Relaxed surfaces of Ti3Zn2O (P4132)

Miller indices refer to the conventional cell with roughly a = 6.9 Å. A slab's termination, or an adsorbate's site, needn't be the most stable one. Unless it was free, the lattice is the bulk crystal's, which may come from another functional.

A (111) slab (12 O, 36 Ti and 24 Zn atoms, net moment 9.9 μB), relaxed in r2SCAN with the first 24 atoms held:
72
Lattice="9.6275 0 0 4.8137 8.3376 0 0 0 25.8357" pbc="T T F"
Ti 1.604 0 11.28
O 7.221 0 11.28
Ti 8.825 1.389 11.28
O 1.203 2.084 11.28
O 6.017 6.253 11.28
Ti 4.012 6.948 11.28
Ti 6.017 1.621 11.936
Ti 3.209 2.316 11.936
Ti 5.215 4.401 11.936
Zn 7.911 3.77 12.472
Zn 12.034 4.966 12.472
Zn 8.937 7.939 12.472
Zn 9.627 5.558 12.891
O 4.814 2.779 13.246
Ti 10.43 2.779 13.246
Ti 6.819 6.253 13.246
Ti 11.633 7.643 13.246
Zn 0 0 13.6
Zn 2.407 0.593 14.019
Zn 7.911 1.788 14.019
Zn 4.123 5.957 14.019
Ti 5.215 1.158 14.555
Ti 3.209 3.242 14.555
Ti 6.017 3.937 14.555
O 5.778 0.734 7.48
Ti 3.927 1.482 7.491
Ti 6.381 2.66 7.491
O 2.56 2.967 7.48
Ti 4.134 4.196 7.491
O 6.103 4.637 7.48
Ti 10.88 4.461 8.063
Ti 8.051 5.023 8.063
Ti 9.952 7.192 8.063
Zn 8.894 2.422 8.51
Zn 12.71 6.492 8.51
Zn 7.278 7.762 8.51
Zn 0 0 8.96
Ti 6.867 0.594 9.266
Ti 1.895 2.094 9.266
O 9.627 5.558 9.335
Ti 5.68 5.65 9.266
Zn 4.814 2.779 9.749
Zn 4.108 0.417 10.142
Zn 7.213 3.349 10.142
Zn 3.121 4.572 10.142
Ti 10.037 3.935 10.611
Ti 8.017 6.016 10.611
Ti 10.829 6.724 10.611
O 10.829 3.482 15.204
Ti 8.83 4.181 15.219
O 7.229 5.556 15.204
Ti 11.219 5.556 15.219
Ti 8.833 6.938 15.219
O 10.825 7.637 15.204
Ti 10.048 1.634 15.845
Ti 6.018 7.157 15.845
Ti 12.816 7.885 15.845
Zn 3.112 1.019 16.424
Zn 7.189 2.186 16.424
Zn 4.14 5.133 16.424
Zn 4.814 2.779 16.848
O 0 0 17.043
Ti 11.553 3.573 17.161
Ti 6.945 4.883 17.161
Ti 10.384 8.219 17.161
Zn 9.627 5.558 17.576
Zn 9.029 3.127 17.933
Zn 12.032 6.256 17.933
Zn 7.821 7.292 17.933
Ti 8.146 0.585 18.36
Ti 1.247 0.991 18.36
Ti 5.048 6.762 18.36

A (110) slab (12 O, 36 Ti and 24 Zn atoms, net moment 15.9 μB), relaxed in r2SCAN with the first 29 atoms held:
72
Lattice="6.8076 0 0 0 9.6275 0 0 0 29.1412" pbc="T T F"
Ti 4.822 0.802 11.762
Ti 3.687 6.419 11.762
Zn 2.19 1.717 12.164
Zn 6.32 5.504 12.164
O 4.255 8.424 12.164
Zn 0.488 0 12.854
Zn 1.214 7.221 12.854
Ti 6.524 2.808 12.966
Ti 1.985 4.412 12.966
Ti 5.389 7.622 13.769
Ti 3.121 9.226 13.769
Zn 3.892 2.407 13.88
Zn 4.618 4.814 13.88
Zn 5.594 0.69 14.571
O 0.851 3.61 14.571
Zn 2.916 6.53 14.571
Ti 1.419 1.605 14.972
Ti 0.283 5.616 14.972
Ti 0.851 8.424 15.373
O 2.553 0 15.774
Ti 5.957 3.21 15.774
Ti 2.553 4.011 15.774
O 5.957 7.221 15.774
Ti 4.255 8.424 16.175
Ti 3.687 1.605 16.576
Ti 4.822 5.616 16.576
Zn 6.32 0.69 16.977
O 4.255 3.61 16.977
Zn 2.19 6.53 16.977
Zn 6.475 0.669 7.469
Zn 2.034 6.552 7.469
Zn 1.248 2.455 8.108
Zn 0.454 4.766 8.108
Ti 6.469 7.72 8.257
Ti 2.04 9.128 8.257
Ti 5.345 2.695 8.995
Ti 3.164 4.526 8.995
Zn 3.887 7.228 9.055
Zn 4.623 9.62 9.055
Zn 2.934 1.723 9.751
Zn 5.575 5.497 9.751
O 0.851 8.424 9.798
Ti 0.296 0.797 10.173
Ti 1.406 6.423 10.173
Ti 0.851 3.61 10.573
O 5.958 2.406 10.969
O 2.552 4.815 10.969
Ti 5.951 8.04 10.951
Ti 2.559 8.808 10.951
Ti 4.255 3.61 11.344
Zn 1.225 2.408 17.693
Zn 0.477 4.813 17.693
Ti 6.526 7.628 17.775
Ti 1.983 9.22 17.775
Zn 4.593 0.014 18.646
Ti 5.389 2.826 18.596
Ti 3.121 4.395 18.596
Zn 3.916 7.206 18.646
O 0.851 8.424 19.389
Zn 2.852 1.701 19.518
Zn 5.657 5.519 19.518
Ti 0.238 0.769 19.705
Ti 1.464 6.451 19.705
Ti 0.851 3.61 20.21
O 6.024 2.371 20.631
O 2.485 4.85 20.631
Ti 5.978 8.064 20.585
Ti 2.532 8.784 20.585
Ti 4.255 3.61 20.904
Ti 4.846 0.795 21.212
Ti 3.664 6.426 21.212
O 4.255 8.424 21.623

A (221) slab (20 O, 60 Ti and 40 Zn atoms, net moment 17.5 μB), relaxed in r2SCAN with the first 38 atoms held:
120
Lattice="9.6275 0 0 4.8137 14.4412 0 0 0 25.9251" pbc="T T F"
Ti 2.005 1.337 10.943
Ti 6.017 10.964 10.943
Zn 7.911 13.179 10.875
Zn 2.407 4.123 10.958
Ti 8.825 7.89 11.132
Ti 5.215 4.813 11.321
O 10.831 7.221 11.321
Zn 8.937 1.262 11.767
O 4.814 12.435 11.888
Ti 10.43 12.435 11.888
Zn 4.123 9.167 12.009
O 6.017 3.209 12.456
Ti 10.029 5.616 12.456
Ti 4.012 2.54 12.645
Zn 7.221 6.306 12.819
Ti 6.819 9.093 12.834
Ti 6.017 13.906 12.833
Zn 7.911 11.692 12.902
O 2.407 1.203 13.023
Ti 6.418 1.203 13.023
Ti 8.023 3.611 13.023
Zn 9.627 9.858 12.986
Ti 12.836 13.238 13.023
Zn 3.097 5.156 13.144
Zn 4.814 6.991 13.061
Ti 1.203 2.942 13.213
Ti 11.633 7.755 13.212
Zn 12.034 10.542 13.227
Ti 8.825 14.308 13.401
Ti 5.215 11.232 13.59
O 10.831 13.639 13.59
Zn 8.937 7.681 14.037
Ti 5.616 4.413 14.158
O 9.627 4.413 14.158
Zn 8.937 1.144 14.279
O 6.017 9.627 14.725
Ti 10.029 12.035 14.725
Ti 4.012 8.958 14.914
Ti 5.535 14.213 7.443
Zn 8.962 10.783 7.645
O 9.633 14.379 7.756
Ti 5.069 7.196 8.039
O 10.85 4.646 8.066
Ti 8.876 4.142 8.221
Ti 6.067 1.262 8.342
Zn 12.072 7.892 8.333
Ti 11.602 10.673 8.347
O 7.31 2.866 8.355
Zn 4.783 11.482 8.431
Zn 12.753 13.391 8.361
Ti 3.123 0.289 8.49
Ti 1.592 2.743 8.456
Ti 3.2 5.172 8.518
Zn 7.833 6.701 8.545
Zn 9.623 8.532 8.502
Ti 6.02 4.549 8.699
Ti 6.904 9.297 8.72
Zn 7.158 12.15 8.666
Ti 8.843 1.509 8.934
Ti 10.138 12.903 8.99
O 1.186 0.837 9.122
Ti 10.469 6.086 9.511
Zn 4.157 9.316 9.491
Zn 4.104 2.745 9.601
O 4.795 5.983 9.667
O 10.825 11.248 10.192
Ti 5.245 13.645 10.185
Ti 8.838 10.574 10.35
Ti 6.805 2.722 10.544
Ti 6.011 7.492 10.542
Zn 7.942 5.274 10.634
Zn 12.006 14.378 10.555
Ti 11.213 9.213 10.701
Ti 12.812 11.673 10.731
Zn 4.788 0.607 10.84
Zn 9.637 3.44 10.756
Ti 3.193 6.79 10.757
O 7.242 9.236 10.772
Ti 2.049 1.102 15.083
Zn 3.106 3.679 15.145
Ti 10.828 5.898 15.103
Zn 7.23 12.743 15.055
Zn 4.807 1.826 15.263
Ti 8.001 5.179 15.311
Ti 6.409 7.636 15.318
O 12.05 7.628 15.266
Ti 8.004 10.059 15.286
Zn 4.808 13.404 15.271
Zn 12.746 11.573 15.408
Zn 7.226 2.48 15.477
Ti 10.82 9.367 15.495
Ti 11.603 14.153 15.51
Ti 4.034 6.302 15.681
O 6.013 5.621 15.825
Ti 10.066 3.187 15.925
O 9.608 10.864 16.379
Zn 8.913 14.103 16.448
Ti 5.658 10.755 16.538
Zn 8.969 7.538 16.556
O 1.16 1.513 16.998
Ti 5.26 3.978 16.977
Ti 8.869 0.911 17.116
Zn 2.396 4.732 17.311
Ti 11.727 7.562 17.319
Ti 10.836 12.298 17.34
Ti 6.386 13.993 17.423
Ti 3.066 2.068 17.459
Zn 4.818 8.31 17.55
Zn 12.65 10.145 17.493
Ti 8.028 11.656 17.54
Zn 9.6 5.353 17.551
Ti 6.03 1.196 17.663
Zn 7.846 3.484 17.684
Ti 6.762 6.186 17.683
Zn 7.264 8.946 17.714
O 12.107 14.001 17.67
Ti 13.674 12.71 17.802
Ti 9.879 9.643 18.004
O 6.029 12.159 17.981
Zn 4.138 6.05 18.431

A (211) slab (16 O, 48 Ti and 32 Zn atoms, net moment 10 μB), relaxed in r2SCAN:
96
Lattice="9.6275 0 0 0 11.7912 0 0 0 25.8177" pbc="T T F"
Ti 7.849 10.176 7.53
Zn 8.754 1.153 7.739
Ti 6.731 2.943 7.682
Ti 1.165 11.143 7.817
O 5.921 10.318 7.997
Zn 9.612 3.584 8.153
Ti 5.21 8.227 8.2
Zn 7.901 7.604 8.394
Ti 4.079 10.907 8.411
O 2.538 0.476 8.703
Zn 2.458 4.075 8.739
Zn 2.452 8.771 8.662
Ti 0.811 6.511 8.797
Ti 6.377 0.48 8.851
O 4.915 6.428 8.952
Zn 7.939 5.203 9.091
Ti 3.968 1.789 9.17
Zn 0.034 9.122 9.321
Ti 5.269 4.515 9.395
O 5.941 2.465 9.483
Ti 1.206 1.748 9.773
Zn 8.898 11.478 9.776
Ti 6.765 9.642 9.914
Ti 3.199 6.396 10.006
Ti 7.998 2.486 10.088
Ti 1.968 10.962 10.361
Ti 6.02 7.083 10.528
Zn 4.115 9.146 10.586
Ti 0.463 4.43 10.737
O 1.23 6.411 10.821
Ti 8.856 7.049 11.044
Zn 4.821 11.509 10.991
Zn 3.14 3.642 11.102
O 0.022 2.462 11.442
Ti 5.627 2.499 11.533
Zn 7.242 4.791 11.515
Ti 1.619 8.359 11.51
Zn 7.224 0.145 11.557
O 7.251 8.376 11.551
Zn 3.102 1.272 11.89
Ti 8.848 9.65 11.973
Zn 4.828 5.191 12.116
Ti 0.4 0.508 12.175
O 1.217 10.324 12.224
Zn 4.14 7.576 12.538
Ti 2.043 5.711 12.621
Ti 6.045 9.662 12.754
Ti 8.035 2.474 12.869
Ti 3.221 10.3 12.949
Ti 1.231 3.112 13.064
Ti 6.857 7.063 13.197
Zn 8.954 5.197 13.28
Ti 5.214 0.475 13.643
O 6.031 2.45 13.594
Zn 0.014 7.583 13.701
Ti 4.034 3.124 13.845
Zn 7.916 11.502 13.928
Zn 2.41 0.837 14.261
O 2.437 4.398 14.266
Ti 6.433 4.415 14.307
Zn 2.428 7.983 14.303
Ti 0.813 10.275 14.284
O 4.836 10.311 14.375
Zn 7.953 9.132 14.716
Zn 0.007 1.265 14.826
Ti 4.042 5.724 14.774
O 6.043 6.363 14.997
Ti 5.277 8.344 15.081
Zn 8.929 3.627 15.232
Ti 1.206 5.691 15.29
Ti 6.782 1.812 15.456
Ti 3.184 10.288 15.73
Ti 8.012 6.378 15.812
Ti 1.951 3.132 15.904
Zn 4.085 1.296 16.041
Ti 6.019 11.026 16.044
O 1.127 10.309 16.334
Ti 0.456 8.259 16.422
Zn 4.848 3.651 16.497
Ti 8.781 10.985 16.647
Zn 3.125 7.571 16.727
O 0.101 6.346 16.866
Ti 1.563 0.503 16.967
Ti 5.625 6.263 17.02
O 7.352 0.507 17.115
Zn 7.271 8.699 17.079
Zn 7.266 4.003 17.155
Ti 8.892 1.867 17.406
Zn 3.087 5.17 17.424
Ti 0.396 4.547 17.618
Zn 4.798 9.19 17.665
O 1.108 2.455 17.82
Ti 5.979 1.631 18.001
Ti 1.917 9.83 18.136
Zn 3.94 11.62 18.078
Ti 3.035 2.598 18.287

A (210) slab (16 O, 48 Ti and 32 Zn atoms, net moment 11.2 μB), relaxed in r2SCAN with the first 35 atoms held:
96
Lattice="6.8076 0 0 0 15.2223 0 0 0 27.3647" pbc="T T F"
Zn 0.488 2.826 11.43
Ti 5.389 0.634 11.663
Zn 2.916 14.568 12.079
Ti 3.121 2.156 12.171
Ti 5.957 11.037 12.171
Ti 0.283 13.573 12.171
Ti 6.524 5.455 12.424
Ti 3.687 9.261 12.424
Ti 2.553 11.797 12.424
Zn 6.32 8.266 12.516
Ti 1.985 6.977 12.931
Zn 3.892 4.785 13.165
Zn 5.594 2.938 13.277
Ti 0.851 0.888 13.439
O 4.255 11.036 13.439
O 5.957 14.842 13.439
Zn 1.214 9.676 13.713
Ti 4.822 13.066 13.692
Ti 1.419 3.679 13.947
Zn 4.618 7.068 13.926
Ti 4.255 0.634 14.2
O 2.553 1.903 14.2
O 0.851 5.708 14.2
Zn 2.19 13.806 14.362
Zn 0.488 11.96 14.474
Ti 5.389 9.768 14.708
Zn 2.916 8.479 15.123
Ti 5.957 4.948 15.215
Ti 0.283 7.484 15.215
Ti 3.121 11.29 15.215
Ti 3.687 3.172 15.468
Ti 2.553 5.708 15.468
Ti 6.524 14.588 15.468
Zn 6.32 2.177 15.56
Ti 1.985 0.888 15.976
O 5.831 11.994 7.437
Ti 0.814 12.952 7.466
Ti 5.028 10.133 7.684
Zn 1.276 6.657 7.812
Ti 1.386 0.515 8.025
Ti 4.126 12.814 8.134
O 2.6 14.142 8.066
O 0.823 2.48 8.221
Zn 2.288 10.789 8.21
Zn 0.551 8.956 8.431
Ti 5.428 6.684 8.633
Zn 3.031 5.394 9.03
Ti 5.9 1.923 9.111
Ti 0.351 4.383 9.13
Ti 3.215 8.348 9.171
Ti 2.52 2.657 9.296
Zn 6.243 14.439 9.385
Ti 3.617 0.171 9.46
Ti 6.471 11.595 9.45
Ti 1.934 13.102 9.874
Zn 3.91 10.897 10.139
Zn 5.627 9.019 10.237
O 4.226 1.957 10.361
O 5.992 5.687 10.379
Ti 0.875 6.95 10.391
Ti 4.832 3.952 10.619
Zn 1.19 0.532 10.724
Ti 1.45 9.763 10.911
Zn 4.608 13.184 10.86
Ti 4.289 6.715 11.145
O 2.579 7.982 11.152
O 0.854 11.794 11.152
Zn 2.196 4.654 11.318
Zn 3.89 13.929 16.173
Zn 5.596 12.089 16.313
O 4.231 4.958 16.442
O 5.962 8.752 16.473
Ti 0.868 10.017 16.499
Ti 4.814 6.969 16.732
Zn 1.199 3.595 16.755
Zn 4.644 0.973 16.97
Ti 1.414 12.807 17.05
Ti 4.249 9.743 17.226
O 2.561 11.031 17.209
O 0.871 14.756 17.326
Zn 2.173 7.709 17.408
Zn 0.468 5.862 17.522
Ti 5.371 3.792 17.716
Ti 0.309 1.318 18.089
Zn 2.934 2.342 18.104
Ti 3.04 5.104 18.145
Ti 6.591 8.405 18.442
Ti 3.773 12.261 18.391
Ti 5.838 14.114 18.362
Ti 2.668 14.841 18.531
Zn 6.416 11.36 18.583
Ti 1.974 10.166 18.999
Zn 3.823 7.855 19.23
Zn 5.45 6.033 19.259
O 4.155 13.937 19.308
Zn 4.688 10.07 19.818

A (310) slab (20 O, 60 Ti and 40 Zn atoms, net moment 18.3 μB), relaxed in r2SCAN:
120
Lattice="6.8076 0 0 0 21.5276 0 0 0 25.4638" pbc="T T F"
O 0.762 17.349 7.583
Zn 1.288 21.266 7.656
Ti 6.451 10.841 7.93
Ti 4.967 3.128 7.971
O 5.798 4.941 7.986
Ti 0.678 5.976 8.146
Ti 6.083 16.339 8.22
Zn 5.709 8.234 8.264
Zn 6.369 13.578 8.271
Zn 3.854 9.967 8.371
Ti 3.725 14.587 8.426
Ti 5.395 21.171 8.443
Ti 2.011 12.039 8.459
Ti 2.445 17.042 8.491
Zn 0.515 1.899 8.567
Zn 2.255 3.725 8.559
Ti 4.098 5.801 8.733
Ti 0.357 18.893 8.709
Zn 3.042 19.812 8.657
O 2.382 7.008 8.931
Ti 1.437 8.809 8.92
Ti 3.201 1.19 9.228
Zn 4.617 12.167 9.422
O 4.29 16.257 9.417
O 0.861 10.726 9.571
Zn 1.257 14.776 9.591
Ti 6.447 4.355 9.936
Ti 4.834 18.147 9.971
O 5.966 19.946 10.055
Ti 0.857 21.194 10.245
Zn 5.598 1.707 10.368
Zn 6.287 7.097 10.393
Ti 3.635 8.047 10.397
Ti 5.93 9.894 10.416
Zn 3.885 3.563 10.507
Ti 1.947 5.705 10.54
Ti 5.4 14.738 10.573
Zn 0.49 16.908 10.691
Ti 2.564 10.561 10.762
Ti 0.305 12.382 10.762
Zn 2.924 13.369 10.827
Zn 2.201 18.744 10.793
Ti 4.279 20.82 10.943
O 2.567 0.539 11.131
Ti 1.422 2.329 11.133
Ti 3.128 16.149 11.256
O 0.837 4.3 11.646
Zn 4.577 5.701 11.559
Zn 1.204 8.307 11.738
O 4.25 9.681 11.665
Ti 6.539 19.382 12.01
Ti 4.852 11.679 12.189
O 5.983 13.451 12.202
Ti 0.866 14.692 12.392
Zn 6.308 0.632 12.521
Zn 5.598 16.77 12.503
Ti 3.679 1.623 12.554
Ti 5.948 3.424 12.574
Zn 3.903 18.605 12.621
Ti 5.38 8.265 12.733
Ti 1.977 20.797 12.731
Zn 0.5 10.457 12.842
Ti 2.544 4.11 12.89
Ti 0.276 5.912 12.91
Zn 2.904 6.903 12.943
Zn 2.194 12.292 12.961
Ti 4.27 14.371 13.072
O 2.579 15.611 13.262
Ti 1.448 17.383 13.275
Ti 3.135 9.68 13.453
Zn 4.608 20.756 13.726
O 4.241 3.235 13.818
O 0.846 19.381 13.798
Zn 1.173 1.834 13.904
Ti 6.532 12.913 14.208
Ti 4.826 5.205 14.331
O 5.971 6.996 14.333
Ti 0.875 8.242 14.521
Zn 6.328 15.694 14.637
Zn 5.605 10.319 14.671
Ti 3.709 16.681 14.702
Ti 5.968 18.501 14.702
Zn 3.894 12.154 14.773
Ti 5.351 1.829 14.924
Ti 1.996 14.324 14.891
Zn 0.481 3.972 14.957
Ti 2.526 19.168 15.048
Zn 2.883 0.438 15.071
Zn 2.194 5.827 15.096
Ti 0.231 21.015 15.067
Ti 4.261 7.869 15.219
O 2.562 9.117 15.409
Ti 3.043 3.18 15.528
Ti 1.431 10.915 15.493
Zn 4.661 14.286 15.873
O 4.265 18.336 15.892
O 0.886 12.806 16.047
Zn 1.214 16.895 16.042
Ti 6.605 6.345 16.235
O 5.785 0.527 16.533
Ti 4.841 20.253 16.543
Ti 0.694 1.734 16.731
Zn 6.445 9.25 16.807
Ti 3.76 10.169 16.755
Zn 5.659 3.81 16.905
Zn 3.919 5.635 16.896
Ti 1.991 7.892 17.021
Ti 5.849 12.02 16.973
Ti 0.321 14.475 17.038
Ti 5.415 17.023 17.005
Zn 0.45 19.095 17.093
Ti 2.68 12.723 17.243
Zn 2.965 15.484 17.193
Zn 2.305 20.828 17.2
Ti 4.082 1.559 17.318
O 2.394 2.593 17.478
Ti 1.563 4.407 17.493
Ti 3.047 18.221 17.534
Zn 4.692 7.797 17.808
O 4.165 11.713 17.881
